Relaxed structures: Pm-3m HoRh(111) on I-4 Ni3P(110)

5 cells of HoRh(111) on 4 of Ni3P(110), with [1-21] along [001]; the film is strained by +4.9% and +4.5% in the plane and −3.9% along its normal. The learned potential PET-MAD placed the film on the substrate, for up to three pairs of terminations. DFT then relaxed up to 6 Å on each side of the interface, with the rest of the substrate held and the rest of the film rigid, and the same atoms of each slab alone.

The interface (30 Ho, 96 Ni, 32 P and 30 Rh atoms), relaxed in r2SCAN+rVV10:
188
Lattice="8.6339 0 0 4.317 12.5079 0 0 0 35.84" pbc="T T F"
Ni 4.338 2.955 6.704
Ni 8.655 2.955 6.704
Ni 3.353 5.364 6.66
Ni 7.67 5.364 6.66
Ni 6.496 9.209 6.704
Ni 10.813 9.209 6.704
Ni 5.512 11.618 6.66
Ni 9.829 11.618 6.66
P 5.504 4.735 6.831
P 9.821 4.735 6.831
P 7.662 10.989 6.831
P 11.979 10.989 6.831
Ni 3.261 0.662 6.94
Ni 7.578 0.662 6.94
Ni 5.42 6.916 6.94
Ni 9.737 6.916 6.94
P 1.118 1.201 7.254
P 5.435 1.201 7.254
P 3.276 7.455 7.254
P 7.593 7.455 7.254
Ni 2.256 3.033 7.734
Ni 6.572 3.033 7.734
Ni 4.414 9.287 7.734
Ni 8.731 9.287 7.734
Ni 2.167 5.586 8.728
Ni 6.484 5.586 8.728
Ni 4.325 11.839 8.728
Ni 8.642 11.839 8.728
Ni 4.301 4.324 8.787
Ni 8.618 4.324 8.787
Ni 6.459 10.578 8.787
Ni 10.776 10.578 8.787
Ni 4.306 1.933 9.091
Ni 8.623 1.933 9.091
Ni 6.465 8.187 9.091
Ni 10.782 8.187 9.091
Ni 2.145 0.707 9.219
Ni 6.462 0.707 9.219
Ni 4.303 6.961 9.219
Ni 8.62 6.961 9.219
Ni 2.201 3.341 10.12
Ni 6.518 3.341 10.12
Ni 4.359 9.594 10.12
Ni 8.676 9.594 10.12
P 5.311 5.221 10.451
P 9.628 5.221 10.451
P 7.47 11.475 10.451
P 11.787 11.475 10.451
P 1.157 1.642 10.982
P 5.474 1.642 10.982
Ni 3.159 5.622 11.029
Ni 7.476 5.622 11.029
P 3.316 7.896 10.982
P 7.633 7.896 10.982
Ni 5.317 11.876 11.029
Ni 9.634 11.876 11.029
Ni 4.296 3.453 11.348
Ni 8.613 3.453 11.348
Ni 6.454 9.707 11.348
Ni 10.771 9.707 11.348
Ni 3.338 1.045 11.406
Ni 7.655 1.045 11.406
Ni 5.497 7.299 11.406
Ni 9.814 7.299 11.406
Ni 2.146 2.818 12.723
Ni 6.456 2.83 12.691
Ni 5.502 5.217 12.719
Ni 9.803 5.227 12.717
Ni 4.328 9.079 12.726
Ni 8.615 9.087 12.721
Ni 11.977 11.468 12.729
Ni 7.611 11.491 12.76
Ni 1.023 0.645 13.108
Ni 5.281 0.666 13.105
P 3.305 4.643 13.112
P 7.633 4.631 13.127
Ni 3.149 6.93 13.082
Ni 7.481 6.918 13.08
P 9.779 10.895 13.111
P 5.482 10.888 13.167
P 7.492 1.062 13.627
P 3.174 1.064 13.701
P 5.341 7.314 13.666
P 9.624 7.342 13.666
Ni 8.674 2.935 13.982
Ni 4.341 2.954 13.992
Ni 6.537 9.194 14.004
Ni 10.851 9.209 13.97
Ni 4.313 5.595 14.864
Ni 8.622 5.57 14.885
Ni 10.759 11.852 14.874
Ni 2.132 4.33 14.986
Ni 6.457 4.357 15.022
Ni 4.318 10.57 15.027
Ni 8.583 10.554 14.983
Ni 6.447 11.863 15.01
Ni 6.373 2.024 15.138
Ni 2.107 1.963 15.321
Ni 4.303 8.219 15.318
Ni 8.52 0.654 15.423
Ni 6.552 6.948 15.43
Ni 10.761 6.922 15.409
Ni 8.597 8.201 15.395
Ni 4.31 0.659 15.56
Ni 8.722 3.146 16.335
Ni 10.825 9.457 16.324
Ni 4.417 3.276 16.375
Ni 6.566 9.573 16.396
P 9.608 11.389 16.736
P 3.249 5.106 16.764
P 7.583 5.057 16.829
P 5.414 11.303 16.947
Ni 11.865 11.554 17.033
Ni 6.158 0.892 17.189
Ni 5.421 5.589 17.164
Ni 9.695 5.594 17.194
P 5.547 7.817 17.157
Ni 1.174 1.008 17.348
P 3.338 1.6 17.275
P 9.687 7.78 17.279
Ni 6.54 3.23 17.396
Ni 3.364 7.154 17.379
Ni 2.187 3.404 17.536
Ni 7.513 11.924 17.54
Ni 8.639 9.664 17.61
Ni 4.317 9.506 17.75
Ni 7.608 7.091 17.794
P 7.91 1.696 18.311
Rh 8.656 3.903 18.909
Rh 10.745 8.97 18.934
Rh 4.778 1.97 19.002
Rh 4.662 11.873 19.119
Rh 5.07 7.244 19.289
Ho 6.527 9.573 19.512
Ho 10.439 11.78 19.543
Ho 6.007 4.49 19.702
Ho 10.729 6.313 19.687
Ho 1.933 1.774 19.838
Rh 7.556 1.723 20.633
Rh 7.714 6.767 20.691
Rh 7.729 11.901 20.683
Rh 3.819 9.357 20.8
Rh 3.382 4.121 20.866
Ho 9.333 9.117 21.431
Ho 9.003 4.21 21.643
Ho 4.845 1.727 21.698
Ho 4.877 11.761 21.733
Ho 4.894 6.818 21.807
Rh 10.599 6.665 22.546
Rh 6.462 9.29 22.501
Rh 10.61 11.74 22.502
Rh 1.945 1.753 22.618
Rh 6.249 4.199 22.581
Ho 7.729 1.712 23.526
Ho 3.383 4.223 23.521
Ho 7.79 6.772 23.463
Ho 3.413 9.269 23.488
Ho 7.804 11.656 23.453
Rh 4.872 1.716 24.433
Rh 9.189 4.218 24.433
Rh 4.872 6.719 24.433
Rh 9.189 9.221 24.433
Rh 4.872 11.723 24.433
Ho 1.996 1.718 25.347
Ho 6.313 4.22 25.347
Ho 10.63 6.721 25.347
Ho 6.313 9.223 25.347
Ho 10.63 11.724 25.347
Rh 7.748 1.714 26.378
Rh 3.431 4.215 26.378
Rh 7.748 6.717 26.378
Rh 3.431 9.219 26.378
Rh 7.748 11.72 26.378
Ho 4.87 1.717 27.233
Ho 9.187 4.218 27.233
Ho 4.87 6.72 27.233
Ho 9.187 9.221 27.233
Ho 4.87 11.723 27.233
Rh 1.99 1.713 28.11
Rh 6.307 4.215 28.11
Rh 10.624 6.717 28.11
Rh 6.307 9.218 28.11
Rh 10.624 11.72 28.11
Ho 7.75 1.719 29.083
Ho 3.433 4.221 29.083
Ho 7.75 6.722 29.083
Ho 3.433 9.224 29.083
Ho 7.75 11.726 29.083

The strained slab of Pm-3m HoRh(111) alone (30 Ho and 30 Rh atoms), relaxed in r2SCAN+rVV10:
60
Lattice="8.6339 0 0 4.317 12.5079 0 0 0 24" pbc="T T F"
Rh 4.276 7.828 7.038
Rh 4.259 10.678 7.037
Rh 10.398 9.262 7.066
Rh 4.743 2.051 7.216
Rh 9.064 3.96 7.207
Ho 2.01 1.78 7.68
Ho 6.331 4.225 7.675
Ho 10.533 6.581 7.668
Ho 6.479 9.252 7.653
Ho 10.517 11.934 7.666
Rh 7.721 1.759 8.668
Rh 3.403 4.246 8.671
Rh 7.751 6.719 8.692
Rh 7.743 11.794 8.69
Rh 3.447 9.252 9
Ho 4.859 6.79 9.492
Ho 9.268 9.259 9.538
Ho 4.849 11.719 9.494
Ho 4.853 1.787 9.687
Ho 9.174 4.221 9.681
Rh 1.962 1.718 10.489
Rh 6.282 4.288 10.484
Rh 10.654 6.755 10.503
Rh 6.325 9.257 10.484
Rh 10.648 11.756 10.504
Ho 7.761 1.711 11.421
Ho 3.443 4.297 11.425
Ho 7.743 6.779 11.412
Ho 7.739 11.733 11.411
Ho 3.464 9.256 11.552
Rh 4.881 1.754 12.391
Rh 9.198 4.255 12.391
Rh 4.881 6.757 12.391
Rh 9.198 9.259 12.391
Rh 4.881 11.76 12.391
Ho 2.005 1.756 13.305
Ho 6.322 4.257 13.305
Ho 10.639 6.759 13.305
Ho 6.322 9.26 13.305
Ho 10.639 11.762 13.305
Rh 7.757 1.751 14.337
Rh 3.44 4.253 14.337
Rh 7.757 6.755 14.337
Rh 3.44 9.256 14.337
Rh 7.757 11.758 14.337
Ho 4.88 1.754 15.191
Ho 9.197 4.256 15.191
Ho 4.88 6.757 15.191
Ho 9.197 9.259 15.191
Ho 4.88 11.76 15.191
Rh 1.999 1.751 16.068
Rh 6.316 4.253 16.068
Rh 10.633 6.754 16.068
Rh 6.316 9.256 16.068
Rh 10.633 11.757 16.068
Ho 7.76 1.757 17.041
Ho 3.443 4.258 17.041
Ho 7.76 6.76 17.041
Ho 3.443 9.261 17.041
Ho 7.76 11.763 17.041

The interface (30 Ho, 96 Ni, 32 P and 30 Rh atoms), relaxed in r2SCAN+rVV10:
188
Lattice="8.6339 0 0 4.317 12.5079 0 0 0 35.84" pbc="T T F"
Ni 4.338 2.955 6.721
Ni 8.655 2.955 6.721
Ni 3.353 5.364 6.676
Ni 7.67 5.364 6.676
Ni 6.496 9.209 6.721
Ni 10.813 9.209 6.721
Ni 5.512 11.618 6.676
Ni 9.829 11.618 6.676
P 5.504 4.735 6.848
P 9.821 4.735 6.848
P 7.662 10.989 6.848
P 11.979 10.989 6.848
Ni 3.261 0.662 6.957
Ni 7.578 0.662 6.957
Ni 5.42 6.916 6.957
Ni 9.737 6.916 6.957
P 1.118 1.201 7.271
P 5.435 1.201 7.271
P 3.276 7.455 7.271
P 7.593 7.455 7.271
Ni 2.256 3.033 7.751
Ni 6.572 3.033 7.751
Ni 4.414 9.287 7.751
Ni 8.731 9.287 7.751
Ni 2.167 5.586 8.745
Ni 6.484 5.586 8.745
Ni 4.325 11.839 8.745
Ni 8.642 11.839 8.745
Ni 4.301 4.324 8.804
Ni 8.618 4.324 8.804
Ni 6.459 10.578 8.804
Ni 10.776 10.578 8.804
Ni 4.306 1.933 9.108
Ni 8.623 1.933 9.108
Ni 6.465 8.187 9.108
Ni 10.782 8.187 9.108
Ni 2.145 0.707 9.236
Ni 6.462 0.707 9.236
Ni 4.303 6.961 9.236
Ni 8.62 6.961 9.236
Ni 2.201 3.341 10.136
Ni 6.518 3.341 10.136
Ni 4.359 9.594 10.136
Ni 8.676 9.594 10.136
P 5.311 5.221 10.468
P 9.628 5.221 10.468
P 7.47 11.475 10.468
P 11.787 11.475 10.468
P 1.157 1.642 10.999
P 5.474 1.642 10.999
Ni 3.159 5.622 11.046
Ni 7.476 5.622 11.046
P 3.316 7.896 10.999
P 7.633 7.896 10.999
Ni 5.317 11.876 11.046
Ni 9.634 11.876 11.046
Ni 3.338 1.045 11.423
Ni 7.655 1.045 11.423
Ni 4.296 3.453 11.365
Ni 8.613 3.453 11.365
Ni 5.497 7.299 11.423
Ni 9.814 7.299 11.423
Ni 6.454 9.707 11.365
Ni 10.771 9.707 11.365
Ni 5.502 5.191 12.73
Ni 9.854 5.203 12.714
Ni 4.277 9.099 12.706
Ni 8.615 9.06 12.72
Ni 7.609 11.481 12.745
Ni 11.91 11.502 12.748
Ni 2.138 2.8 12.752
Ni 6.466 2.774 12.766
Ni 5.279 0.65 13.128
P 7.643 4.584 13.094
Ni 3.162 6.922 13.077
Ni 7.465 6.916 13.087
P 5.44 10.891 13.146
P 9.75 10.88 13.118
Ni 0.937 0.647 13.176
P 3.334 4.615 13.157
P 5.339 7.282 13.634
P 3.124 1.043 13.72
P 9.618 7.33 13.729
P 7.453 1.024 13.825
Ni 4.362 2.892 14.002
Ni 8.668 2.871 14.02
Ni 6.495 9.168 13.963
Ni 10.786 9.213 14.034
Ni 8.625 5.567 14.784
Ni 4.348 5.56 14.929
Ni 8.486 10.386 14.93
Ni 6.421 11.804 14.947
Ni 10.684 11.789 14.918
Ni 6.448 4.248 14.98
Ni 2.157 4.335 15.031
Ni 4.165 10.637 14.961
Ni 4.217 8.303 15.13
Ni 2.088 1.953 15.409
Ni 10.934 7.009 15.381
Ni 4.255 0.613 15.523
Ni 6.364 1.871 15.512
Ni 6.479 6.899 15.467
Ni 8.598 8.044 15.553
Ni 8.605 0.781 15.772
Ni 8.761 3.514 16.268
Ni 6.321 9.523 16.326
Ni 4.352 3.288 16.37
Ni 10.551 9.346 16.518
P 9.424 11.26 16.636
P 7.509 5.285 16.688
P 5.175 11.345 16.749
P 3.22 5.145 16.837
P 5.159 7.766 16.917
Ni 9.683 5.868 16.956
P 3.215 1.499 17.281
Ni 11.613 11.769 17.316
Ni 6.594 3.495 17.408
Ni 7.326 11.777 17.41
Ni 5.341 5.66 17.491
P 7.255 1.436 17.555
Ni 2.153 3.378 17.582
Ni 4.08 9.593 17.555
Ni 8.232 9.469 17.66
Ni 5.198 0.673 17.825
Ni 3.163 7.124 17.762
Ni 7.556 7.112 17.868
P 9.72 7.899 18.044
Ni 8.702 2.723 18.516
Ho 0.988 0.387 19.022
Ho 4.748 3.186 19.113
Ho 9.926 10.613 19.231
Ho 9.3 5.267 19.314
Ho 5.472 8.204 19.447
Rh 6.864 0.588 19.91
Rh 6.966 10.613 19.942
Rh 6.512 5.422 19.956
Rh 11.11 8.163 20.074
Rh 2.133 2.868 20.174
Ho 3.803 0.505 20.865
Ho 3.684 5.655 20.942
Ho 8.288 8.056 20.868
Ho 7.885 2.919 21.039
Ho 3.87 10.597 21.069
Rh 0.89 0.498 21.889
Rh 5.047 3.051 21.894
Rh 9.467 5.524 21.984
Rh 5.138 8.036 22.039
Rh 9.583 10.522 21.961
Ho 6.589 5.556 22.779
Ho 6.697 10.519 22.799
Ho 6.572 0.498 22.858
Ho 2.261 3.022 22.854
Ho 10.925 8.041 22.907
Rh 3.724 0.516 23.68
Rh 3.711 5.517 23.699
Rh 8.025 8.017 23.689
Rh 7.989 3.014 23.763
Rh 3.748 10.546 23.751
Ho 0.83 0.521 24.722
Ho 5.147 3.023 24.722
Ho 9.464 5.524 24.722
Ho 5.147 8.026 24.722
Ho 9.464 10.528 24.722
Rh 6.583 0.519 25.664
Rh 2.266 3.02 25.664
Rh 6.583 5.522 25.664
Rh 10.9 8.023 25.664
Rh 6.583 10.525 25.664
Ho 3.707 0.519 26.531
Ho 8.023 3.02 26.531
Ho 3.707 5.522 26.531
Ho 8.023 8.024 26.531
Ho 3.706 10.525 26.531
Rh 0.828 0.518 27.559
Rh 5.145 3.02 27.559
Rh 9.462 5.522 27.559
Rh 5.145 8.023 27.559
Rh 9.462 10.525 27.559
Ho 6.583 0.517 28.546
Ho 2.266 3.019 28.546
Ho 6.583 5.52 28.546
Ho 10.9 8.022 28.546
Ho 6.583 10.524 28.546
Rh 3.696 0.512 29.041
Rh 8.013 3.013 29.041
Rh 3.696 5.515 29.041
Rh 8.013 8.016 29.041
Rh 3.696 10.518 29.041

The strained slab of Pm-3m HoRh(111) alone (30 Ho and 30 Rh atoms), relaxed in r2SCAN+rVV10:
60
Lattice="8.6339 0 0 4.317 12.5079 0 0 0 23.04" pbc="T T F"
Ho 0.732 0.429 6.696
Ho 5.047 2.933 6.696
Ho 9.365 5.442 6.696
Ho 5.05 7.938 6.696
Ho 9.364 10.436 6.696
Rh 6.491 0.432 7.602
Rh 2.177 2.933 7.602
Rh 6.49 5.438 7.602
Rh 10.803 7.937 7.602
Rh 6.488 10.438 7.603
Ho 3.607 0.429 8.462
Ho 7.925 2.932 8.46
Ho 3.606 5.433 8.462
Ho 7.921 7.935 8.465
Ho 3.604 10.435 8.462
Rh 0.729 0.431 9.326
Rh 5.047 2.933 9.326
Rh 9.363 5.435 9.326
Rh 5.044 7.936 9.326
Rh 9.362 10.437 9.326
Ho 6.483 0.435 10.314
Ho 2.165 2.935 10.314
Ho 6.482 5.436 10.315
Ho 10.798 7.938 10.316
Ho 6.48 10.441 10.316
Rh 3.6 0.433 11.2
Rh 7.917 2.935 11.199
Rh 3.6 5.437 11.2
Rh 7.917 7.938 11.201
Rh 12.234 10.44 11.2
Ho 0.723 0.44 12.191
Ho 5.04 2.942 12.191
Ho 9.357 5.444 12.191
Ho 5.04 7.945 12.191
Ho 9.357 10.447 12.191
Rh 6.476 0.438 13.132
Rh 2.159 2.939 13.132
Rh 6.476 5.441 13.132
Rh 10.792 7.942 13.132
Rh 6.476 10.444 13.132
Ho 3.599 0.438 13.999
Ho 7.916 2.939 13.999
Ho 3.599 5.441 13.999
Ho 7.916 7.943 13.999
Ho 12.233 10.444 13.999
Rh 0.72 0.437 15.028
Rh 5.037 2.939 15.028
Rh 9.354 5.441 15.028
Rh 5.037 7.942 15.028
Rh 9.354 10.444 15.028
Ho 6.476 0.436 16.014
Ho 2.159 2.938 16.014
Ho 6.476 5.439 16.014
Ho 10.793 7.941 16.014
Ho 6.476 10.443 16.014
Rh 3.588 0.431 16.51
Rh 7.905 2.932 16.51
Rh 3.588 5.434 16.51
Rh 7.905 7.935 16.51
Rh 12.222 10.437 16.51
